Relaxed structures from a DFT study of one In atom on free-standing pristine monolayer InSe

They can include metastable forms and reference structures, such as a clean host or a free molecule. Learned potentials proposed many of the starting structures, and made any amorphous part.

A slab (In33Se32, net moment 1 μB), relaxed in r2SCAN+rVV10:
65
Lattice="16.0297 0 0 -8.0149 13.8821 0 0 0 19" pbc="T T F"
Se 2.015 1.164 5.819
Se 14.012 1.164 5.819
Se -0.002 4.656 5.84
Se -3.983 11.554 5.84
Se 3.98 11.554 5.84
Se 8.013 11.554 5.819
Se 6.02 1.155 5.881
Se 10.006 1.155 5.881
Se 4.01 4.638 5.881
Se 8.013 4.627 5.891
Se 12.017 4.638 5.881
Se -2.004 8.099 5.875
Se 2 8.098 5.875
Se 6.003 8.09 5.881
Se 10.023 8.09 5.881
Se -0.001 11.567 5.875
In -0.001 2.325 7.049
In -6.002 12.719 7.049
In 5.999 12.719 7.049
In 4.005 2.313 7.122
In 12.022 2.313 7.123
In -2.003 5.789 7.144
In 2 5.789 7.145
In -4.004 9.254 7.144
In 4 9.254 7.145
In 8.013 9.256 7.123
In -2.002 12.721 7.145
In 1.999 12.721 7.145
In 8.013 2.317 7.166
In 6.012 5.783 7.166
In 10.014 5.783 7.166
In -0.002 9.255 7.152
In -0.001 2.368 9.833
In -5.967 12.698 9.833
In 5.963 12.698 9.833
In 4.069 2.351 9.925
In 11.958 2.351 9.926
In -2.009 5.792 9.937
In 2.006 5.792 9.938
In -4.004 9.248 9.938
In 4.001 9.248 9.938
In 8.013 9.184 9.926
In -0.002 9.255 9.944
In -1.997 12.726 9.938
In 1.994 12.725 9.938
In 8.013 2.317 9.96
In 6.012 5.783 9.96
In 10.014 5.783 9.96
Se 1.977 1.142 11.136
Se 14.05 1.142 11.136
Se 8.013 11.599 11.138
Se 6.009 1.151 11.234
Se 10.018 1.151 11.234
Se -0.002 4.612 11.206
Se 4 4.631 11.234
Se 8.013 4.628 11.241
Se 12.027 4.631 11.234
Se -2.006 8.098 11.224
Se 2.003 8.098 11.224
Se 6.004 8.102 11.233
Se 10.023 8.102 11.234
Se -4.023 11.577 11.206
Se -0.002 11.57 11.224
Se 4.02 11.577 11.206
In -0.001 0.004 13.181

A slab (In33Se32, net moment 1 μB), relaxed in r2SCAN+rVV10:
65
Lattice="16.0297 0 0 -8.0149 13.8821 0 0 0 19" pbc="T T F"
Se 1.958 1.183 5.815
Se 5.991 1.182 5.815
Se 3.975 4.674 5.836
Se -4.04 11.573 5.815
Se -0.008 11.573 5.835
Se 7.958 11.572 5.836
Se 9.996 1.173 5.874
Se 13.982 1.173 5.876
Se 11.99 4.645 5.884
Se -0.036 4.656 5.876
Se 7.987 4.654 5.875
Se -2.03 8.108 5.874
Se 1.973 8.116 5.867
Se 5.978 8.116 5.866
Se 9.981 8.107 5.875
Se 3.976 11.585 5.867
In 3.975 2.343 7.045
In -6.053 12.738 7.046
In -2.026 12.738 7.046
In -0.033 2.332 7.119
In 7.981 2.331 7.119
In 1.974 5.808 7.14
In 5.977 5.807 7.138
In -4.039 9.274 7.119
In -0.026 9.271 7.137
In 3.976 9.272 7.143
In 7.978 9.272 7.138
In 1.976 12.739 7.136
In 5.976 12.739 7.14
In 11.989 2.335 7.159
In -2.04 5.802 7.159
In 9.99 5.8 7.16
In 3.974 2.383 9.829
In -6.088 12.718 9.829
In -1.991 12.717 9.83
In -0.096 2.369 9.921
In 8.04 2.366 9.924
In 1.968 5.81 9.933
In 5.984 5.81 9.931
In -4.041 9.206 9.924
In -0.027 9.264 9.93
In 3.976 9.273 9.935
In 7.978 9.265 9.931
In 1.981 12.743 9.929
In 5.971 12.742 9.933
In 11.989 2.335 9.953
In -2.039 5.802 9.953
In 9.99 5.8 9.953
Se 1.995 1.161 11.134
Se 5.95 1.157 11.137
Se -4.039 11.62 11.137
Se 9.986 1.167 11.227
Se 13.992 1.168 11.228
Se 3.976 4.628 11.199
Se 7.977 4.65 11.228
Se 11.991 4.645 11.235
Se -0.027 4.651 11.228
Se -2.029 8.121 11.227
Se 1.971 8.116 11.217
Se 5.98 8.115 11.217
Se 9.98 8.119 11.228
Se -0.044 11.594 11.198
Se 3.975 11.587 11.217
Se 7.998 11.594 11.199
In 3.972 0.021 13.185

A slab (In33Se32, net moment 1 μB), relaxed in r2SCAN+rVV10:
65
Lattice="16.0297 0 0 -8.0149 13.8821 0 0 0 19" pbc="T T F"
Se 2.097 1.064 6.517
Se -0.035 4.756 6.515
Se 6.09 1.098 6.556
Se 13.86 1.062 6.605
Se -2.039 8.114 6.637
Se 1.992 8.197 6.557
Se -4.012 11.531 6.638
Se 11.978 4.548 6.718
Se 4.018 4.635 6.669
Se 8.005 4.603 6.678
Se 5.984 8.104 6.678
Se 9.984 8.079 6.691
Se -0.017 11.56 6.69
Se 7.923 11.571 6.719
Se 10.01 1.137 6.753
Se 3.984 11.573 6.753
In -0.075 2.272 7.573
In 4.087 2.249 7.83
In 1.986 5.887 7.83
In -2.037 5.791 7.88
In 6.021 5.791 7.945
In -4.03 9.243 7.946
In -0.018 9.232 7.923
In -6.023 12.695 7.882
In -2.034 12.723 7.922
In 7.977 2.291 7.959
In 9.993 5.764 7.969
In 3.968 9.236 7.96
In 7.984 9.244 7.97
In 1.962 12.702 8.008
In 12.006 2.268 8.067
In 5.962 12.735 8.067
In 1.625 3.256 9.603
In -0.712 1.895 10.705
In 4.215 2.251 10.678
In -2.045 5.751 10.655
In 6.048 5.807 10.726
In 2.05 5.998 10.68
In -4.041 9.236 10.733
In -0.044 9.222 10.721
In -6.061 12.707 10.656
In -2.055 12.706 10.721
In 7.959 2.286 10.753
In 10.001 5.759 10.755
In 3.954 9.222 10.754
In 7.983 9.255 10.755
In 1.925 12.681 10.791
In 11.932 2.216 10.884
In 5.879 12.698 10.884
Se 1.906 1.229 11.729
Se 0.01 4.505 11.727
Se 4.01 4.63 11.904
Se 7.998 4.603 12.029
Se 12.018 4.605 12.013
Se -2.037 8.041 11.983
Se 5.98 8.098 12.03
Se 9.989 8.082 12.018
Se -0.094 11.516 12.02
Se -4.074 11.569 11.984
Se 7.992 11.579 12.014
Se 6.03 1.081 12.118
Se 9.884 1.105 12.086
Se 1.946 8.155 12.119
Se 3.894 11.479 12.086
Se 13.613 0.921 12.485

A slab (In33Se32, net moment 1 μB), relaxed in r2SCAN+rVV10:
65
Lattice="16.0297 0 0 -8.0149 13.8821 0 0 0 19" pbc="T T F"
Se -0.001 4.797 6.683
Se -3.861 11.484 6.683
Se 3.857 11.483 6.684
Se 6.016 1.146 6.823
Se 10.011 1.146 6.823
Se 4 4.639 6.822
Se 8.013 4.628 6.841
Se 12.027 4.639 6.822
Se -2 8.101 6.827
Se 1.997 8.101 6.827
Se 5.997 8.099 6.823
Se 10.03 8.099 6.822
Se -0.001 11.563 6.828
Se 2.009 1.161 6.952
Se 14.018 1.161 6.952
Se 8.014 11.562 6.953
In -0.001 2.597 8.047
In -5.766 12.585 8.047
In 5.763 12.584 8.046
In 4.056 2.343 8.119
In 8.013 2.308 8.107
In 11.971 2.343 8.118
In -2.006 5.802 8.099
In 2.004 5.802 8.1
In 6.004 5.788 8.106
In 10.023 5.788 8.106
In -3.994 9.245 8.1
In 3.991 9.244 8.101
In 8.014 9.198 8.119
In -0.002 9.255 8.109
In -1.989 12.718 8.101
In 1.985 12.718 8.102
In 8.009 13.879 9.469
In 4.057 2.344 10.896
In 8.013 2.308 10.899
In 11.971 2.343 10.895
In -2.006 5.8 10.902
In 2.001 5.799 10.903
In 6.004 5.789 10.898
In 10.022 5.788 10.898
In -3.996 9.248 10.903
In 3.992 9.247 10.904
In 8.013 9.198 10.896
In -0.002 9.255 10.894
In -1.993 12.718 10.904
In 1.987 12.718 10.905
In 0 2.568 10.972
In -5.793 12.601 10.974
In 5.784 12.597 10.975
Se 2.017 1.167 12.08
Se 14.011 1.165 12.076
Se 8.012 11.554 12.076
Se 6.019 1.145 12.185
Se 10.008 1.145 12.185
Se 3.999 4.643 12.185
Se 8.013 4.629 12.163
Se 12.026 4.642 12.184
Se -2.001 8.101 12.174
Se 1.996 8.101 12.174
Se 5.994 8.097 12.185
Se 10.032 8.097 12.184
Se -0.003 11.563 12.174
Se -0.003 4.788 12.313
Se -3.872 11.489 12.314
Se 3.863 11.487 12.317

A slab (In33Se32, net moment 1 μB), relaxed in r2SCAN+rVV10:
65
Lattice="16.0297 0 0 -8.0149 13.8821 0 0 0 19" pbc="T T F"
Se 3.97 4.768 6.686
Se 0.104 11.467 6.688
Se 7.835 11.466 6.683
Se 9.992 1.125 6.817
Se 13.982 1.124 6.817
Se -0.03 4.62 6.817
Se 7.972 4.622 6.816
Se 11.985 4.608 6.837
Se -2.025 8.078 6.817
Se 1.972 8.081 6.826
Se 5.97 8.081 6.827
Se 9.967 8.077 6.816
Se 3.97 11.542 6.826
Se 1.956 1.144 6.928
Se 5.988 1.145 6.928
Se -4.044 11.536 6.932
In 3.972 2.553 8.033
In -6.276 12.575 8.029
In -1.813 12.577 8.033
In -0.085 2.322 8.108
In 8.029 2.323 8.106
In 11.986 2.288 8.101
In -2.035 5.768 8.101
In 1.967 5.78 8.098
In 5.975 5.78 8.096
In 9.976 5.768 8.101
In -4.044 9.177 8.107
In -0.023 9.226 8.1
In 3.97 9.235 8.106
In 7.965 9.228 8.098
In 1.982 12.698 8.098
In 5.961 12.697 8.098
In -4.045 13.86 9.519
In -0.086 2.322 10.885
In 8.029 2.323 10.883
In 11.985 2.288 10.894
In -2.036 5.767 10.893
In 1.965 5.781 10.9
In 5.975 5.781 10.899
In 9.976 5.767 10.894
In -4.044 9.177 10.884
In -0.022 9.224 10.902
In 3.97 9.234 10.891
In 7.965 9.225 10.901
In 1.983 12.698 10.901
In 5.958 12.697 10.901
In 3.97 2.572 10.959
In -6.288 12.568 10.959
In -1.799 12.566 10.96
Se 1.959 1.142 12.057
Se 5.982 1.142 12.053
Se -4.044 11.538 12.055
Se 9.989 1.126 12.179
Se 13.982 1.125 12.178
Se -0.032 4.619 12.178
Se 7.971 4.619 12.178
Se 11.985 4.607 12.159
Se -2.027 8.076 12.179
Se 1.973 8.08 12.174
Se 5.969 8.081 12.172
Se 9.969 8.077 12.179
Se 3.97 11.542 12.173
Se 3.97 4.777 12.317
Se 0.11 11.464 12.317
Se 7.833 11.465 12.316

A slab (In33Se32, net moment 1 μB), relaxed in r2SCAN+rVV10:
65
Lattice="16.0297 0 0 -8.0149 13.8821 0 0 0 19" pbc="T T F"
Se 2.077 1.116 5.914
Se 8.087 11.524 5.914
Se 6.085 1.136 6.006
Se 4.022 4.622 6.006
Se 8.047 4.608 6.018
Se -0.002 4.666 5.964
Se 10.073 8.043 6.007
Se 2.006 8.096 6.003
Se 6.023 8.087 6.006
Se 3.971 11.55 5.964
Se -1.99 8.059 6.061
Se -3.961 11.541 6.053
Se 0.04 11.576 6.061
Se 14.011 1.165 6.339
Se 10.188 1.211 6.362
Se 12.06 4.452 6.362
In 4.049 2.285 7.238
In 0.16 2.36 7.224
In 8.06 9.232 7.238
In 6.051 12.562 7.222
In 2.007 5.781 7.271
In 6.036 5.769 7.28
In -3.991 9.222 7.326
In 0.016 9.245 7.31
In 4.011 9.252 7.271
In -5.997 12.716 7.255
In -1.968 12.726 7.326
In 8.02 2.331 7.355
In -1.944 5.771 7.389
In 10.007 5.769 7.355
In 2.044 12.68 7.39
In 12.131 2.25 7.896
In 4.048 2.305 10.027
In 0.273 2.487 9.977
In 8.041 9.222 10.027
In 5.997 12.402 9.975
In -6.012 12.725 10.048
In 7.913 2.343 10.121
In 2.004 5.807 10.061
In 6.015 5.781 10.066
In 9.941 5.856 10.121
In -4.009 9.236 10.112
In 3.987 9.242 10.061
In -0.002 9.255 10.098
In -1.989 12.735 10.112
In -1.978 5.8 10.171
In 2.002 12.695 10.172
In 11.867 2.401 10.776
Se 4.003 4.616 11.309
Se 6.018 8.106 11.31
Se -4.017 11.573 11.336
In 14.504 0.881 11.355
Se 2.097 1.143 11.357
Se 5.954 1.153 11.404
Se 7.977 4.648 11.413
Se 0.056 4.671 11.436
Se -1.99 8.13 11.408
Se 2.008 8.094 11.363
Se 9.992 8.147 11.404
Se -0.021 11.54 11.408
Se 3.998 11.497 11.435
Se 8.072 11.493 11.356
Se 9.735 1.082 11.506
Se 11.945 4.908 11.504
Se 13.007 1.746 13.086

A slab (In33Se32, net moment 1 μB), relaxed in r2SCAN+rVV10:
65
Lattice="16.0297 0 0 -8.0149 13.8821 0 0 0 19" pbc="T T F"
Se 2.115 1.071 6.683
Se 13.853 1.071 6.676
Se -0.029 4.714 6.678
Se -2.042 8.098 6.747
Se 1.984 8.098 6.744
Se 6.017 1.098 6.788
Se 9.956 1.099 6.789
Se 4.017 4.574 6.828
Se 7.986 4.568 6.832
Se 11.955 4.575 6.825
Se 5.985 8.075 6.801
Se 9.986 8.075 6.803
Se -4.012 11.528 6.812
Se -0.029 11.526 6.842
Se 3.955 11.527 6.814
Se 7.986 11.547 6.773
In -0.033 2.268 7.636
In -2.059 5.773 8.028
In 2.002 5.773 8.03
In 5.974 12.689 8.049
In 7.986 2.246 8.103
In 4.04 2.272 8.125
In 11.935 2.274 8.123
In 6.005 5.77 8.091
In 9.968 5.769 8.091
In -4.024 9.214 8.076
In -0.027 9.187 8.062
In 3.965 9.212 8.076
In 7.985 9.243 8.073
In -6.031 12.686 8.051
In -2.026 12.698 8.104
In 1.968 12.699 8.105
In -1.494 2.819 10.108
In 1.46 2.837 10.089
In -2.103 5.851 10.813
In 2.041 5.859 10.814
In -6.023 12.748 10.836
In 5.966 12.75 10.835
In 7.986 2.245 10.907
In 6.017 5.787 10.871
In 9.953 5.788 10.872
In -4.04 9.233 10.866
In -0.028 9.173 10.858
In 3.98 9.232 10.866
In 7.984 9.282 10.861
In -2.012 12.663 10.899
In 1.956 12.665 10.898
In 4.276 2.19 10.958
In 11.701 2.2 10.954
Se -0.03 4.533 11.9
Se 2.084 1.16 12.085
Se 13.882 1.156 12.096
Se 4.015 4.598 12.1
Se 11.953 4.601 12.106
Se 5.998 8.101 12.143
Se 9.972 8.102 12.143
Se -4.052 11.539 12.133
Se 3.996 11.54 12.13
Se 7.985 11.61 12.108
Se 7.985 4.583 12.154
Se -2.048 8.09 12.186
Se 1.99 8.094 12.192
Se -0.028 11.464 12.153
Se 6.13 1.019 12.324
Se 9.848 1.023 12.319

A slab (In33Se32, net moment 1 μB), relaxed in r2SCAN+rVV10:
65
Lattice="16.0297 0 0 -8.0149 13.8821 0 0 0 19" pbc="T T F"
Se 14.379 0.965 6.245
Se 9.943 1.099 6.606
Se 12.065 4.758 6.632
Se 2.143 1.113 6.741
Se 8.118 11.488 6.744
Se 0.011 4.648 6.814
Se 4.062 4.624 6.795
Se 2.053 8.084 6.779
Se 6.056 8.073 6.811
Se -3.931 11.529 6.783
Se 0.036 11.55 6.838
Se 6.119 1.158 6.887
Se 10.078 8.032 6.883
Se -1.961 8.053 6.887
Se 4.012 11.576 6.871
Se 8.094 4.584 6.979
In 12.271 2.227 7.242
In 0.039 2.228 7.872
In 6.112 12.768 7.929
In -5.941 12.685 8.034
In 4.075 2.313 8.077
In -2.009 5.725 8.144
In 2.054 5.779 8.068
In 6.033 5.78 8.124
In 0.068 9.235 8.091
In 4.044 9.226 8.086
In 8.058 9.227 8.09
In -3.962 9.252 8.118
In -1.967 12.7 8.108
In 2.015 12.792 8.126
In 8.154 2.243 8.206
In 10.131 5.729 8.188
In 12.256 1.13 9.733
In -0.032 2.282 10.672
In 3.975 2.324 10.849
In -5.956 12.709 10.827
In 6.136 12.653 10.768
In 2.019 5.786 10.856
In 6.012 5.786 10.904
In 4.018 9.222 10.869
In -3.974 9.29 10.901
In 0.063 9.272 10.863
In 8.02 9.267 10.87
In -1.975 12.713 10.892
In 8.003 2.204 11.024
In -2.072 5.758 10.961
In 10.09 5.886 10.991
In 2.094 12.936 10.975
In 11.343 2.783 11.663
Se 13.992 1.158 11.94
Se 1.935 1.164 12.042
Se 0.004 4.548 12.046
Se 8.051 4.625 12.141
Se -1.947 8.127 12.132
Se 0.069 11.58 12.115
Se 4.097 11.576 12.064
Se 8.086 11.569 12.146
Se 5.903 1.138 12.183
Se 4.002 4.621 12.16
Se 2.027 8.077 12.168
Se 6.033 8.104 12.169
Se 10.017 8.203 12.199
Se -3.981 11.589 12.181
Se 12.018 5.087 12.672
Se 9.627 1.009 12.755

A slab (In33Se32, net moment 1 μB), relaxed in r2SCAN+rVV10:
65
Lattice="16.0297 0 0 -8.0149 13.8821 0 0 0 19" pbc="T T F"
Se 2.044 1.102 5.786
Se 13.979 1.101 5.784
Se -0.003 4.649 5.782
Se 6.021 1.126 5.871
Se 10.003 1.126 5.871
Se 4.014 4.608 5.851
Se 8.011 4.6 5.882
Se 12.005 4.606 5.852
Se -2.012 8.082 5.869
Se 2.001 8.082 5.871
Se 6.006 8.071 5.88
Se 10.011 8.069 5.881
Se -4.001 11.53 5.869
Se -0.005 11.541 5.865
Se 3.992 11.53 5.869
Se 8.01 11.524 5.851
In -0.004 2.285 6.903
In 4.007 2.29 7.105
In 12.018 2.287 7.103
In -2.011 5.756 7.101
In 2.003 5.758 7.104
In -0.006 9.234 7.144
In -6.015 12.691 7.102
In -2.001 12.695 7.145
In 1.993 12.694 7.144
In 6.006 12.691 7.102
In 8.011 2.288 7.157
In 6.009 5.76 7.15
In 10.011 5.758 7.151
In -4.016 9.224 7.154
In 4.004 9.225 7.156
In 8.008 9.224 7.152
In -0.003 2.288 9.668
In 4.051 2.319 9.902
In 11.973 2.32 9.901
In -2.058 5.778 9.899
In 2.049 5.779 9.902
In 6.02 5.764 9.945
In 9.999 5.765 9.945
In -4.014 9.227 9.947
In -0.003 9.233 9.934
In 4.004 9.227 9.948
In 8.01 9.205 9.947
In -6.023 12.641 9.899
In 6.013 12.643 9.9
In -2.006 12.697 9.935
In 1.997 12.696 9.934
In 8.011 2.289 9.95
Se 1.949 1.159 11.098
Se 14.077 1.16 11.1
Se -0.004 4.54 11.103
Se 5.996 1.129 11.218
Se 10.027 1.129 11.215
Se 4.005 4.601 11.219
Se 8.01 4.599 11.231
Se 12.016 4.603 11.217
Se -2.002 8.06 11.212
Se 1.993 8.061 11.216
Se 6.003 8.07 11.232
Se 10.017 8.071 11.232
Se -0.004 11.543 11.218
Se 8.011 11.536 11.216
Se -4.018 11.551 11.215
Se 4.009 11.552 11.216
In 0.005 2.283 13.218

A slab (In33Se32, net moment 1 μB), relaxed in r2SCAN+rVV10:
65
Lattice="16.0297 0 0 -8.0149 13.8821 0 0 0 19" pbc="T T F"
Se 0.125 11.457 6.681
Se 3.842 11.456 6.678
Se 10 1.138 6.849
Se -0.034 4.648 6.807
Se 4.004 4.644 6.816
Se 1.986 8.017 6.847
Se 6.032 1.152 6.897
Se 13.97 1.151 6.904
Se 8.014 4.655 6.857
Se 11.987 4.655 6.857
Se -2.039 8.093 6.871
Se 6.009 8.094 6.869
Se 10 8.164 6.893
Se -3.911 11.594 6.905
Se 7.882 11.596 6.911
Se 1.985 1.089 7.093
In -1.728 12.633 8.047
In 5.694 12.626 8.048
In 8.032 2.342 8.13
In 11.968 2.342 8.131
In 1.983 5.727 8.142
In -2.024 5.785 8.135
In 5.997 5.786 8.135
In 10.001 5.836 8.14
In 0.002 9.217 8.102
In 3.969 9.218 8.103
In 1.985 12.68 8.095
In -0.084 2.414 8.186
In 4.057 2.404 8.187
In -4.01 9.305 8.164
In 7.98 9.304 8.165
In -7.512 13.273 8.899
In -4.559 13.259 8.894
In 8.017 2.322 10.911
In 11.98 2.324 10.911
In 1.982 5.739 10.938
In -2.009 5.763 10.925
In 5.98 5.766 10.924
In 10.001 5.795 10.928
In -0.011 9.251 10.895
In 3.982 9.252 10.897
In -1.964 12.707 10.878
In 1.986 12.68 10.899
In 5.933 12.705 10.878
In -0.045 2.325 10.97
In 4.015 2.322 10.971
In -4.018 9.242 10.95
In 7.986 9.237 10.95
In -6.03 12.699 11.356
Se 6.031 1.126 12.176
Se 9.999 1.12 12.17
Se 13.969 1.126 12.172
Se 7.999 4.627 12.199
Se 12 4.628 12.201
Se -1.998 8.079 12.185
Se 1.985 8.077 12.158
Se 5.967 8.08 12.189
Se 10 8.099 12.226
Se 0.015 11.532 12.212
Se 3.954 11.533 12.215
Se 1.984 1.262 12.319
Se -0.028 4.649 12.257
Se 3.997 4.648 12.251
Se -3.885 11.506 12.322
Se 7.856 11.504 12.321

A slab (In33Se32, net moment 1 μB), relaxed in r2SCAN+rVV10:
65
Lattice="16.0297 0 0 -8.0149 13.8821 0 0 0 19" pbc="T T F"
In -6.053 12.741 5.781
Se 5.989 1.173 7.782
Se 9.992 1.168 7.772
Se 13.997 1.169 7.786
Se -0.021 4.627 7.782
Se 3.973 4.631 7.782
Se 7.986 4.64 7.765
Se 11.994 4.64 7.767
Se -2.039 8.121 7.781
Se 1.975 8.111 7.776
Se 5.989 8.122 7.782
Se 9.988 8.106 7.781
Se -0.039 11.581 7.778
Se 3.993 11.581 7.786
Se 1.977 1.106 7.9
Se -4.085 11.61 7.892
Se 8.042 11.612 7.905
In -2.033 5.795 9.046
In 5.987 5.797 9.047
In -0.076 2.348 9.1
In 8.003 2.337 9.056
In 11.98 2.336 9.056
In 4.032 2.351 9.097
In 1.976 5.803 9.063
In 9.99 5.778 9.053
In -4.043 9.212 9.095
In 7.992 9.212 9.099
In -0.026 9.267 9.062
In 3.974 9.264 9.064
In 1.974 12.739 9.051
In -1.984 12.771 9.096
In 5.939 12.77 9.105
In -6.029 12.735 9.331
In -2.03 5.796 11.839
In 5.988 5.795 11.84
In 9.995 5.792 11.847
In 1.98 12.743 11.845
In -0.029 2.33 11.897
In 3.99 2.33 11.895
In 7.995 2.331 11.851
In 11.996 2.328 11.851
In 1.979 5.805 11.853
In -4.03 9.264 11.893
In -0.018 9.267 11.853
In 3.978 9.267 11.854
In 7.991 9.263 11.899
In -2.024 12.743 11.894
In 5.984 12.742 11.902
In -6.035 12.739 12.097
Se 6 1.179 13.149
Se 9.996 1.172 13.121
Se 7.99 4.643 13.12
Se 12 4.641 13.118
Se -0.028 4.656 13.129
Se 3.986 4.655 13.128
Se -2.017 8.1 13.127
Se 1.98 8.112 13.132
Se 5.976 8.1 13.129
Se 9.997 8.096 13.147
Se -0.011 11.58 13.129
Se 3.97 11.578 13.132
Se 1.981 1.223 13.214
Se 13.991 1.179 13.153
Se -3.985 11.556 13.215
Se 7.948 11.557 13.219

A slab (In33Se32, net moment 1 μB), relaxed in r2SCAN+rVV10:
65
Lattice="16.0297 0 0 -8.0149 13.8821 0 0 0 19" pbc="T T F"
Se 2.068 1.1 6.678
Se 13.871 1.063 6.68
Se 6.004 1.151 6.742
Se -0.015 4.778 6.682
Se -4.02 11.544 6.744
Se 9.961 1.143 6.817
Se 7.986 4.626 6.801
Se 11.993 4.623 6.775
Se 3.97 4.673 6.828
Se -2.037 8.123 6.812
Se 1.96 8.143 6.785
Se 5.95 8.114 6.831
Se 9.985 8.092 6.803
Se 7.938 11.548 6.824
Se -0.048 11.575 6.842
Se 3.93 11.553 6.789
In -0.05 2.322 7.642
In 4.001 2.327 8.028
In -6.042 12.692 8.022
In 7.959 2.309 8.077
In 11.976 2.31 8.053
In -2.043 5.796 8.053
In 1.987 5.844 8.123
In 6 5.797 8.091
In 9.997 5.775 8.074
In 7.98 9.231 8.091
In -4.047 9.271 8.076
In -0.03 9.258 8.103
In 3.938 9.273 8.102
In -2.072 12.746 8.061
In 1.966 12.717 8.104
In 5.936 12.681 8.123
In -0.308 0.768 10.104
In 1.177 3.321 10.101
In 4.093 2.322 10.813
In 12.024 2.274 10.839
In -1.987 5.773 10.839
In -6.002 12.618 10.807
In 7.982 2.312 10.866
In 6.021 5.8 10.87
In 10.031 5.755 10.861
In -4.04 9.25 10.865
In 7.988 9.21 10.871
In -0.055 9.287 10.897
In 3.936 9.273 10.906
In 1.927 12.724 10.897
In -2.088 12.754 10.857
In 2.035 6.087 10.954
In 5.75 12.514 10.956
Se 1.91 1.189 11.9
Se 13.957 1.042 12.097
Se 9.989 1.172 12.13
Se 8.014 4.625 12.142
Se 12.046 4.593 12.111
Se 0.046 4.711 12.092
Se 3.99 4.662 12.099
Se -2.049 8.085 12.133
Se 10.001 8.068 12.141
Se 7.959 11.535 12.105
Se 6.002 1.158 12.192
Se 5.962 8.106 12.154
Se -4.036 11.546 12.183
Se -0.105 11.605 12.151
Se 1.946 8.278 12.322
Se 3.805 11.497 12.318

A slab (In33Se32, net moment 1 μB), relaxed in r2SCAN+rVV10:
65
Lattice="16.0297 0 0 -8.0149 13.8821 0 0 0 19" pbc="T T F"
Se 14.351 0.951 6.238
Se 9.902 1.057 6.623
Se 12.014 4.718 6.611
Se 2.108 1.111 6.739
Se 8.104 11.474 6.738
Se 4.032 4.607 6.808
Se -1.99 8.071 6.848
Se 2.02 8.067 6.778
Se 6.022 8.057 6.793
Se -3.952 11.524 6.781
Se 3.976 11.554 6.812
Se 6.08 1.142 6.881
Se -0.026 4.624 6.874
Se 10.054 8.007 6.888
Se 0.041 11.556 6.884
Se 8.072 4.586 6.975
In 12.2 2.135 7.239
In -0.005 2.206 7.925
In 6.088 12.74 7.868
In -5.959 12.689 8.03
In 4.035 2.295 8.085
In -2.077 5.735 8.135
In 2.029 5.771 8.086
In 6.006 5.772 8.121
In -3.986 9.241 8.111
In 0.032 9.209 8.091
In 4.018 9.219 8.066
In 8.03 9.201 8.075
In -1.997 12.691 8.115
In 2.031 12.765 8.14
In 8.101 2.249 8.184
In 10.129 5.702 8.206
In 13.139 2.698 9.729
In 6.003 12.777 10.668
In 0.102 2.251 10.764
In 7.97 9.283 10.847
In -5.988 12.693 10.822
In 3.979 2.31 10.865
In 2.018 5.797 10.869
In 5.991 5.788 10.902
In -4.002 9.246 10.895
In 0 9.2 10.863
In 3.994 9.245 10.853
In -2.036 12.684 10.899
In 7.947 2.21 10.988
In -2.161 5.616 10.984
In 10.087 5.859 11.023
In 1.975 12.807 10.957
In 11.266 2.684 11.672
Se 13.99 1.189 11.943
Se 4.059 11.611 12.04
Se 7.955 11.631 12.036
Se 2.019 1.103 12.14
Se 0.018 4.553 12.064
Se 8.016 4.604 12.141
Se -1.997 8.048 12.12
Se -0.013 11.514 12.131
Se 5.903 1.112 12.193
Se 3.995 4.611 12.167
Se 2.015 8.093 12.168
Se 5.995 8.111 12.157
Se 9.96 8.209 12.183
Se -4.031 11.546 12.181
Se 9.605 0.943 12.67
Se 11.933 5.056 12.762
